Relaxed structures: Fm-3m LiF(100) on Pnma BeAl2O4(100)

6 cells of LiF(100) on 2 of BeAl2O4(100), with [011] along [010]; the film is strained by +4.9% and −2.7% in the plane and −0.7% along its normal. The learned potential PET-MAD placed the film on the substrate, for up to three pairs of terminations. DFT then relaxed up to 6 Å on each side of the interface, with the rest of the substrate held and the rest of the film rigid, and the same atoms of each slab alone.

The interface (32 Al, 16 Be, 54 F, 54 Li and 64 O atoms), relaxed in r2SCAN+rVV10:
220
Lattice="0 5.4603 0 -8.8292 0 0 0 0 50.4" pbc="T T F"
O -5.521 0.085 7.558
O -1.106 0.085 7.558
O -5.522 2.645 7.559
O -1.108 2.645 7.559
Al -6.339 4.096 7.574
Al -1.924 4.096 7.574
Be -6.275 1.365 8.129
Be -1.861 1.365 8.129
O -7.775 1.364 8.395
O -3.361 1.364 8.395
O -7.763 4.095 8.496
O -3.348 4.095 8.496
Al -8.785 0.066 9.106
Al -4.371 0.066 9.106
Al -8.785 2.663 9.105
Al -4.37 2.663 9.105
O -5.514 1.365 9.764
O -1.099 1.365 9.764
O -5.372 4.095 9.914
O -0.958 4.095 9.914
Be -6.912 4.094 10.137
Be -2.497 4.094 10.137
O -7.696 2.83 10.694
O -3.281 2.83 10.694
O -7.696 5.359 10.694
O -3.281 5.359 10.694
Al -6.632 1.364 11.243
Al -2.217 1.364 11.243
Al -4.44 4.095 11.686
Al -0.026 4.095 11.686
O -5.489 0.083 12.281
O -1.075 0.083 12.281
O -5.489 2.647 12.281
O -1.075 2.647 12.281
Be -4.706 1.365 12.942
Be -0.291 1.365 12.942
O -7.562 1.365 12.966
O -3.148 1.365 12.966
O -7.763 4.095 13.184
O -3.348 4.095 13.184
Al -6.622 0 13.813
Al -2.207 0 13.813
Al -6.622 2.73 13.813
Al -2.207 2.73 13.813
O -5.481 1.365 14.442
O -1.067 1.365 14.442
Be -8.538 4.095 14.684
O -5.681 4.095 14.66
Be -4.123 4.095 14.684
O -1.267 4.095 14.66
O -7.755 2.813 15.345
O -3.34 2.813 15.345
O -7.755 5.377 15.345
O -3.34 5.377 15.345
Al -8.807 1.365 15.946
Al -4.392 1.365 15.946
Al -6.6 4.095 16.369
Al -2.185 4.095 16.369
O -5.547 0.083 16.97
O -1.133 0.083 16.97
O -5.547 2.647 16.97
O -1.133 2.647 16.97
Be -6.331 1.365 17.631
Be -1.916 1.365 17.631
O -7.889 1.365 17.654
O -3.474 1.365 17.654
O -7.688 4.095 17.872
O -3.274 4.095 17.872
Al -4.415 0 18.502
Al 0 0 18.502
Al -4.415 2.73 18.502
Al 0 2.73 18.502
O -5.555 1.365 19.131
O -1.141 1.365 19.131
O -5.355 4.095 19.349
O -0.941 4.095 19.349
Be -6.913 4.095 19.373
Be -2.499 4.095 19.373
O -7.697 2.813 20.034
O -3.282 2.813 20.034
O -7.697 5.377 20.034
O -3.282 5.377 20.034
Al -6.652 1.365 20.647
Al -2.233 1.365 20.619
Al -4.443 4.096 21.069
Al -0.004 4.095 21.068
O -1.071 0.092 21.606
O -1.071 2.639 21.606
O -5.495 0.091 21.659
O -5.495 2.64 21.659
Be -4.712 1.365 22.213
Be -0.291 1.365 22.218
O -7.567 1.365 22.394
O -3.167 1.365 22.361
O -7.729 4.096 22.589
O -3.34 4.096 22.566
Al -2.169 2.784 23.163
Al -2.169 5.407 23.164
Al -6.607 2.781 23.26
Al -6.607 5.411 23.26
O -1.127 1.365 23.732
O -5.548 1.366 23.863
O -1.192 4.095 23.912
O -5.594 4.096 24.017
Be -4.06 4.096 24.138
Be -8.518 4.096 24.152
O -3.278 2.79 24.74
O -3.277 5.4 24.743
O -7.815 2.795 24.787
O -7.816 5.397 24.787
Al -8.727 1.366 24.917
Al -4.194 1.365 24.911
F -0.803 1.37 26.46
Li -2.562 2.973 26.558
Li -2.574 5.231 26.579
F -4.45 1.366 26.663
Li -8.303 2.861 27.007
F -1.084 4.101 26.993
Li -8.304 5.337 27.011
Li -5.683 2.809 27.102
F -4.127 4.097 27.083
Li -5.685 5.388 27.104
F -7.034 1.368 27.164
F -6.977 4.099 27.265
F -2.594 0.047 28.915
F -2.593 2.694 28.923
Li -1.169 4.099 28.928
F -8.539 0.016 29.024
Li -7.042 1.369 29.044
F -8.538 2.724 29.023
Li -4.037 4.098 28.957
F -5.512 0.025 29.057
Li -4.054 1.37 29.058
Li -1.148 1.37 29.07
F -5.513 2.714 29.057
Li -7.019 4.098 29.114
Li -8.519 0.003 30.991
Li -5.538 0.007 30.996
F -7.033 1.37 31.001
F -4.057 1.37 31.003
F -1.156 1.37 31.002
Li -8.519 2.737 30.991
Li -5.538 2.732 30.996
Li -2.609 2.744 30.99
F -7.029 4.1 31.008
F -4.056 4.1 30.983
F -1.16 4.101 30.981
Li -2.61 5.457 30.99
F -8.501 0.005 32.969
F -5.558 0.005 32.969
F -2.615 0.005 32.969
Li -7.029 1.37 32.969
Li -4.086 1.37 32.969
Li -1.143 1.37 32.969
F -8.501 2.735 32.969
F -5.558 2.735 32.969
F -2.615 2.735 32.969
Li -7.029 4.1 32.969
Li -4.086 4.1 32.969
Li -1.143 4.1 32.969
Li -8.501 0.005 34.939
Li -5.558 0.005 34.939
Li -2.615 0.005 34.939
F -7.029 1.37 34.939
F -4.086 1.37 34.939
F -1.143 1.37 34.939
Li -8.501 2.735 34.939
Li -5.558 2.735 34.939
Li -2.615 2.735 34.939
F -7.029 4.1 34.939
F -4.086 4.1 34.939
F -1.143 4.1 34.939
F -8.501 0.005 36.909
F -5.558 0.005 36.909
F -2.615 0.005 36.909
Li -7.029 1.37 36.909
Li -4.086 1.37 36.909
Li -1.143 1.37 36.909
F -8.501 2.735 36.909
F -5.558 2.735 36.909
F -2.615 2.735 36.909
Li -7.029 4.1 36.909
Li -4.086 4.1 36.909
Li -1.143 4.1 36.909
Li -8.501 0.005 38.879
Li -5.558 0.005 38.879
Li -2.615 0.005 38.879
F -7.029 1.37 38.879
F -4.086 1.37 38.879
F -1.143 1.37 38.879
Li -8.501 2.735 38.879
Li -5.558 2.735 38.879
Li -2.615 2.735 38.879
F -7.029 4.1 38.879
F -4.086 4.1 38.879
F -1.143 4.1 38.879
F -8.499 0.005 40.852
F -5.556 0.005 40.852
F -2.613 0.005 40.852
Li -7.025 1.373 40.862
Li -4.082 1.373 40.862
Li -1.139 1.373 40.862
F -8.499 2.735 40.852
F -5.556 2.735 40.852
F -2.613 2.735 40.852
Li -7.025 4.103 40.862
Li -4.082 4.103 40.862
Li -1.139 4.103 40.862
Li -8.5 0.002 42.782
Li -5.557 0.002 42.782
Li -2.614 0.002 42.782
Li -8.5 2.733 42.782
Li -5.557 2.733 42.782
Li -2.614 2.733 42.782
F -7.025 1.37 42.863
F -4.082 1.37 42.863
F -1.139 1.37 42.863
F -7.025 4.101 42.863
F -4.082 4.101 42.863
F -1.139 4.101 42.863

The strained slab of Fm-3m LiF(100) alone (54 F and 54 Li atoms), relaxed in r2SCAN+rVV10:
108
Lattice="0 5.4603 0 -8.8292 0 0 0 0 30.24" pbc="T T F"
F -7.063 1.372 7.212
F -4.12 1.37 7.211
F -1.177 1.37 7.212
F -7.062 4.102 7.212
F -4.119 4.1 7.211
F -1.176 4.1 7.212
Li -8.534 0.003 7.271
Li -5.594 0.004 7.273
Li -2.649 0.004 7.271
Li -8.539 2.735 7.272
Li -5.594 2.734 7.27
Li -2.654 2.734 7.271
F -8.534 0.007 9.208
F -5.591 0.006 9.208
F -2.649 0.006 9.208
Li -7.066 1.371 9.196
Li -4.122 1.37 9.196
Li -1.179 1.371 9.194
F -8.535 2.737 9.208
F -5.592 2.736 9.208
F -2.649 2.736 9.208
Li -7.065 4.1 9.197
Li -4.122 4.101 9.196
Li -1.179 4.101 9.196
Li -8.539 0.007 11.179
Li -5.596 0.008 11.179
Li -2.652 0.006 11.179
F -7.064 1.372 11.178
F -4.12 1.372 11.178
F -1.177 1.372 11.178
Li -8.539 2.735 11.179
Li -5.594 2.738 11.179
Li -2.652 2.736 11.178
F -7.063 4.103 11.178
F -4.12 4.102 11.178
F -1.177 4.102 11.178
F -8.536 0.008 13.152
F -5.593 0.008 13.152
F -2.65 0.008 13.152
Li -7.065 1.373 13.152
Li -4.122 1.373 13.152
Li -1.179 1.373 13.152
F -8.536 2.738 13.152
F -5.593 2.738 13.152
F -2.65 2.738 13.152
Li -7.065 4.103 13.152
Li -4.122 4.103 13.152
Li -1.179 4.103 13.152
Li -8.536 0.008 15.122
Li -5.593 0.008 15.122
Li -2.65 0.008 15.122
F -7.065 1.373 15.122
F -4.122 1.373 15.122
F -1.179 1.373 15.122
Li -8.536 2.738 15.122
Li -5.593 2.738 15.122
Li -2.65 2.738 15.122
F -7.065 4.103 15.122
F -4.122 4.103 15.122
F -1.179 4.103 15.122
F -8.536 0.008 17.091
F -5.593 0.008 17.091
F -2.65 0.008 17.091
Li -7.065 1.373 17.091
Li -4.122 1.373 17.091
Li -1.179 1.373 17.091
F -8.536 2.738 17.091
F -5.593 2.738 17.091
F -2.65 2.738 17.091
Li -7.065 4.103 17.091
Li -4.122 4.103 17.091
Li -1.179 4.103 17.091
Li -8.536 0.008 19.062
Li -5.593 0.008 19.062
Li -2.65 0.008 19.062
F -7.065 1.373 19.062
F -4.122 1.373 19.062
F -1.179 1.373 19.062
Li -8.536 2.738 19.062
Li -5.593 2.738 19.062
Li -2.65 2.738 19.062
F -7.065 4.103 19.062
F -4.122 4.103 19.062
F -1.179 4.103 19.062
F -8.535 0.007 21.034
F -5.592 0.007 21.034
F -2.649 0.007 21.034
Li -7.06 1.375 21.044
Li -4.117 1.375 21.044
Li -1.174 1.375 21.044
F -8.535 2.737 21.034
F -5.592 2.737 21.034
F -2.649 2.737 21.034
Li -7.06 4.105 21.044
Li -4.117 4.105 21.044
Li -1.174 4.105 21.044
Li -8.536 0.005 22.964
Li -5.593 0.005 22.964
Li -2.65 0.005 22.964
F -7.061 1.373 23.045
F -4.117 1.373 23.045
F -1.174 1.373 23.045
Li -8.536 2.735 22.964
Li -5.593 2.735 22.964
Li -2.65 2.735 22.964
F -7.061 4.103 23.045
F -4.117 4.103 23.045
F -1.174 4.103 23.045
